Relaxed surfaces of Sr2ZnN2 (I4/mmm)

Miller indices refer to the conventional cell with roughly a = 3.8 Å, c = 12.9 Å. A slab's termination, or an adsorbate's site, needn't be the most stable one. Unless it was free, the lattice is the bulk crystal's, which may come from another functional.

A (110) slab (12 N, 12 Sr and 6 Zn atoms), relaxed in r2SCAN+rVV10:
30
Lattice="5.4232 0 0 -2.7116 6.3686 0 0 0 28.9579" pbc="T T F"
Zn 0 0 7.68
Sr 2.712 2.077 7.732
Sr 0 4.292 7.732
N 0 1.82 7.792
N 2.712 4.548 7.792
Zn 2.712 0 10.382
N 2.712 1.821 10.385
Sr 0 1.998 10.42
Sr 2.712 4.371 10.42
N 0 4.548 10.385
Zn 0 0 13.138
N 0 1.817 13.136
Sr 2.712 2.016 13.117
Sr 0 4.353 13.117
N 2.712 4.552 13.136
Zn 2.712 0 15.82
N 2.712 1.817 15.822
Sr 0 2.016 15.841
Sr 2.712 4.353 15.841
N 0 4.552 15.822
Sr 2.712 1.998 18.537
Sr 0 4.371 18.537
Zn 0 0 18.576
N 0 1.821 18.573
N 2.712 4.548 18.573
N 2.712 1.82 21.166
Sr 0 2.077 21.226
Sr 2.712 4.292 21.226
N 0 4.548 21.166
Zn 2.712 0 21.278

A (001) slab (4 N, 4 Sr and 2 Zn atoms), relaxed in r2SCAN+rVV10:
10
Lattice="3.8348 0 0 0 3.8348 0 0 0 25.7985" pbc="T T F"
Sr 0 0 7.656
N 1.917 1.917 7.89
Zn 1.917 1.917 9.712
N 1.917 1.917 11.533
Sr 0 0 11.731
Sr 1.917 1.917 14.068
N 0 0 14.265
Zn 0 0 16.087
N 0 0 17.908
Sr 1.917 1.917 18.142

A (211) slab (12 N, 12 Sr and 6 Zn atoms), relaxed in r2SCAN+rVV10:
30
Lattice="6.9219 0 0 -3.1867 7.9606 0 0 0 25.06" pbc="T T F"
Sr 0.92 3.432 7.708
N 3.101 4.346 8.269
Zn 4.842 4.822 8.279
N -0.348 5.385 8.586
Sr 1.91 6.389 9.031
Sr -1.156 7.758 9.453
Zn 5.942 1.455 9.86
N 0.736 2.091 9.891
N 4.291 0.733 10.007
Sr 3.045 3.032 10.481
Sr -0.243 4.524 11.097
N 2.075 5.479 11.55
Zn 3.774 6.117 11.694
N -1.463 6.802 11.832
Sr 0.842 7.727 12.384
Sr 0.768 1.23 12.676
N 3.073 2.155 13.228
Zn 4.758 2.84 13.366
N -0.465 3.478 13.51
Sr 1.854 4.433 13.963
Sr -1.434 5.925 14.579
N 0.506 0.264 15.053
N 0.875 6.866 15.169
Zn 2.591 7.502 15.2
Sr 2.767 1.199 15.607
Sr -0.299 2.568 16.029
N 1.958 3.572 16.474
Zn 3.691 4.136 16.781
N -1.49 4.612 16.791
Sr 0.691 5.526 17.352

A (101) slab (8 N, 8 Sr and 4 Zn atoms), relaxed in r2SCAN+rVV10:
20
Lattice="3.8348 0 0 -1.9174 6.651 0 0 0 28.9261" pbc="T T F"
Sr 1.917 1.733 7.852
N 1.917 3.918 8.805
Zn 1.917 5.706 8.86
N 0 0.879 9.218
Sr 0 3.251 10.309
Sr 1.917 0.357 11.33
N 1.917 2.697 12.265
Zn 1.917 4.471 12.652
N 1.917 6.251 13.013
Sr 0 1.956 13.926
Sr 0 5.819 15
N 1.917 1.524 15.913
Zn 1.917 3.304 16.274
N 1.917 5.078 16.661
Sr 0 0.767 17.596
Sr 0 4.524 18.617
N 1.917 0.244 19.708
Zn 1.917 2.069 20.066
N 1.917 3.857 20.121
Sr 1.917 6.042 21.074

A (217) slab (18 N, 18 Sr and 9 Zn atoms), relaxed in r2SCAN+rVV10:
45
Lattice="8.5748 0 0 0.8575 8.7514 0 0 0 26.3642" pbc="T T F"
Sr 1.421 2.695 7.685
N 7.007 7.321 8.272
Zn 8.058 5.83 8.434
N 3.453 3.236 8.603
Sr 7.104 0.673 8.669
Sr 5.723 3.861 8.939
N 8.638 4.258 9.104
Zn 5.687 6.835 9.433
N 0.879 0.874 9.465
Sr 3.415 1.456 10.116
Sr 2.579 5.076 10.068
N 6.042 1.927 10.634
Zn 1.699 8.235 10.632
N 5.059 5.726 10.725
Sr 8.613 2.769 11.118
Sr 7.76 6.245 11.535
Zn 6.047 0.634 11.917
N 1.676 6.913 11.9
N 2.57 3.183 11.971
Sr 5.11 3.873 12.419
Sr 4.253 7.345 12.696
Zn 2.572 1.835 13.182
N 7.705 4.348 13.182
N 6.873 8.073 13.182
Sr 1.75 5.075 13.668
Sr 0.893 8.548 13.946
N 2.575 0.487 14.393
Zn 7.673 3.036 14.447
N 4.326 5.508 14.464
Sr 6.817 6.176 14.829
Sr 5.106 0.901 15.247
N 0.944 6.695 15.639
N 7.678 1.742 15.73
Zn 4.303 4.186 15.732
Sr 1.73 2.214 16.249
Sr 3.423 7.344 16.296
N 4.266 2.796 16.899
Zn 8.89 5.586 16.931
N 5.939 8.162 17.26
Sr 8.854 8.56 17.425
Sr 6.615 2.997 17.695
N 1.692 0.434 17.761
Zn 6.519 6.59 17.93
N 7.57 5.1 18.092
Sr 3.724 0.974 18.68

A (1 1 10) slab (18 N, 18 Sr and 9 Zn atoms), relaxed in r2SCAN+rVV10 with the first 21 atoms held:
45
Lattice="5.4232 0 0 0 14.9792 0 0 0 28.2704" pbc="T T F"
Zn 2.712 12.778 11.829
N 0 1.026 12.322
Sr 0 7.013 12.311
Sr 2.712 1.11 12.5
N 2.712 7.097 12.49
Zn 0 10.324 12.982
Sr 2.712 4.559 13.464
N 2.712 13.551 13.474
N 0 4.643 13.643
Sr 0 13.635 13.653
Zn 2.712 7.87 14.135
Sr 0 2.104 14.617
N 0 11.097 14.627
N 2.712 2.188 14.796
Sr 2.712 11.181 14.806
Zn 0 5.415 15.288
N 2.712 8.642 15.78
Sr 2.712 14.629 15.77
N 0 14.713 15.949
Sr 0 8.726 15.959
Zn 2.712 2.961 16.441
Sr 0 1.325 7.839
N 2.712 1.478 8.126
Sr 2.712 14.06 8.874
N 0 14.214 9.136
Zn 2.712 2.575 9.572
Sr 0 11.709 10.006
N 2.712 11.854 10.261
Zn 0 0.105 10.744
Sr 2.712 9.325 11.13
N 2.712 3.361 11.22
Sr 0 3.411 11.417
N 0 9.49 11.37
N 0 6.249 16.9
Sr 0 12.329 16.853
Sr 2.712 6.415 17.14
N 2.712 12.379 17.051
Zn 0 0.655 17.527
N 2.712 3.886 18.009
Sr 0 4.03 18.265
Zn 2.712 13.164 18.699
N 0 1.526 19.135
Sr 2.712 1.679 19.396
N 2.712 14.262 20.144
Sr 0 14.414 20.431

A (314) slab (18 N, 18 Sr and 9 Zn atoms), relaxed in r2SCAN+rVV10:
45
Lattice="6.9219 0 0 2.1245 11.939 0 0 0 25.7597" pbc="T T F"
Sr 2.518 7.332 7.909
Zn 7.7 10.021 8.537
N 2.559 9.723 8.579
Sr 2.723 0.272 9.021
Sr 0.904 3.664 9.038
N 4.455 6.775 9.192
Zn 6.202 6.455 9.251
N 7.961 6.093 9.639
N 6.41 10.576 9.7
N 3.005 2.726 9.859
Sr 4.319 9.131 10.129
Zn 4.768 2.696 10.303
Sr 8.665 11.883 10.506
N 6.515 2.561 10.876
Sr 3.094 5.608 10.97
Sr 7.754 8.547 11.354
N 4.089 11.584 11.406
Zn 5.917 11.231 11.765
Sr 1.9 2.116 12.099
Sr 6.616 4.98 12.277
N 3.076 8.085 12.414
N 7.595 11.011 12.622
Zn 4.797 7.768 12.88
N 2 4.525 13.138
N 6.519 7.452 13.345
Sr 2.979 10.556 13.483
Sr 5.57 1.482 13.661
Zn 3.678 4.306 13.994
N 5.506 3.953 14.353
Sr 1.841 6.99 14.405
Sr 6.501 9.929 14.79
N 0.955 1.037 14.884
Sr 0.93 3.653 15.254
Zn 2.702 0.902 15.457
Sr 5.276 6.405 15.631
N 4.466 0.871 15.901
N 3.184 4.961 16.06
N 8.556 9.444 16.121
Zn 3.393 9.081 16.509
N 5.14 8.761 16.567
Sr 4.747 3.325 16.739
Sr 8.691 11.873 16.721
Zn 1.895 5.516 17.223
N 7.035 5.814 17.18
Sr 7.077 8.205 17.851

A (314) slab (28 N, 28 Sr and 14 Zn atoms), relaxed in r2SCAN+rVV10:
70
Lattice="6.9219 0 0 2.1245 11.939 0 0 0 31.426" pbc="T T F"
Sr 2.454 7.231 7.925
Zn 7.644 9.989 8.479
N 2.465 9.558 8.604
Sr 2.744 0.411 8.995
Sr 0.851 3.668 9.13
N 4.436 6.739 9.157
Zn 6.17 6.41 9.323
N 6.38 10.673 9.586
N 7.92 6.063 9.772
N 2.99 2.83 9.937
Sr 4.337 9.139 10.041
Zn 4.743 2.75 10.406
Sr 8.652 11.891 10.432
N 6.478 2.591 11.001
Sr 3.127 5.609 10.987
Sr 7.804 8.509 11.301
N 4.091 11.624 11.285
Zn 5.909 11.238 11.667
Sr 1.854 2.091 12.187
N 3.151 8.049 12.313
Sr 6.685 4.975 12.435
N 7.589 10.994 12.507
Zn 4.842 7.747 12.892
N 2.053 4.543 13.374
N 6.557 7.436 13.411
Sr 2.997 10.557 13.375
Sr 5.555 1.449 13.627
Zn 3.739 4.259 13.989
Sr 1.911 7.046 14.414
N 0.958 1.096 14.572
N 5.437 3.988 14.578
Sr 6.68 9.911 14.694
Zn 2.651 0.793 15.154
Sr 0.801 3.551 15.576
N 4.341 0.491 15.741
N 2.067 9.455 15.685
Sr 5.607 6.394 15.85
Zn 3.757 9.153 16.272
Sr 6.65 0.034 16.732
N 7.893 5.957 16.848
N 5.45 8.849 16.854
Sr 4.497 2.899 17.012
Zn 2.669 5.686 17.437
Sr 7.775 8.496 17.799
N 6.773 2.509 18.015
N 4.355 5.402 18.052
Sr 5.535 11.327 18.051
Zn 1.566 2.199 18.534
N 7.865 10.89 18.919
Sr 6.645 4.971 18.991
N 3.257 1.896 19.113
Sr 4.554 7.854 19.239
Zn 2.623 10.646 19.759
Sr 5.526 1.436 20.125
N 4.441 10.26 20.141
Sr 3.281 4.336 20.439
N 6.852 7.354 20.425
Zn 1.665 7.195 21.02
Sr 6.802 9.993 20.994
Sr 2.071 0.806 21.385
N 3.418 7.115 21.489
N 5.41 3.882 21.654
N 2.152 11.211 21.84
Zn 7.16 3.536 22.103
N 1.972 3.206 22.269
Sr 5.557 6.277 22.296
Sr 3.664 9.534 22.43
N 3.943 0.387 22.822
Zn 7.811 11.895 22.947
Sr 3.954 2.714 23.501

A (102) slab (14 N, 14 Sr and 7 Zn atoms), relaxed in r2SCAN+rVV10:
35
Lattice="3.8348 0 0 0 14.8681 0 0 0 27.1305" pbc="T T F"
Sr 1.917 14.613 7.803
N 0 13.481 8.57
Zn 0 11.746 8.939
Sr 1.917 8.66 9.32
N 1.917 1.021 9.816
Sr 0 5.22 9.762
N 0 10.184 9.859
Zn 1.917 2.697 10.3
N 0 7.366 10.826
Sr 0 14.688 10.855
N 1.917 4.356 11.059
Sr 1.917 11.491 11.495
Zn 0 9.049 11.707
Sr 1.917 6.405 12.492
N 1.917 13.719 12.775
Sr 0 3.275 12.894
N 0 10.42 12.998
Zn 1.917 0.511 13.565
N 0 5.47 14.132
Sr 0 12.614 14.237
N 1.917 2.171 14.355
Sr 1.917 9.484 14.638
Zn 0 6.841 15.424
Sr 1.917 4.399 15.635
N 1.917 11.533 16.072
Sr 0 1.202 16.276
N 0 8.524 16.304
Zn 1.917 13.192 16.83
N 1.917 0 17.314
N 0 5.705 17.272
Sr 0 10.669 17.369
Sr 1.917 7.23 17.81
Zn 0 4.143 18.192
N 0 2.408 18.561
Sr 1.917 1.276 19.328
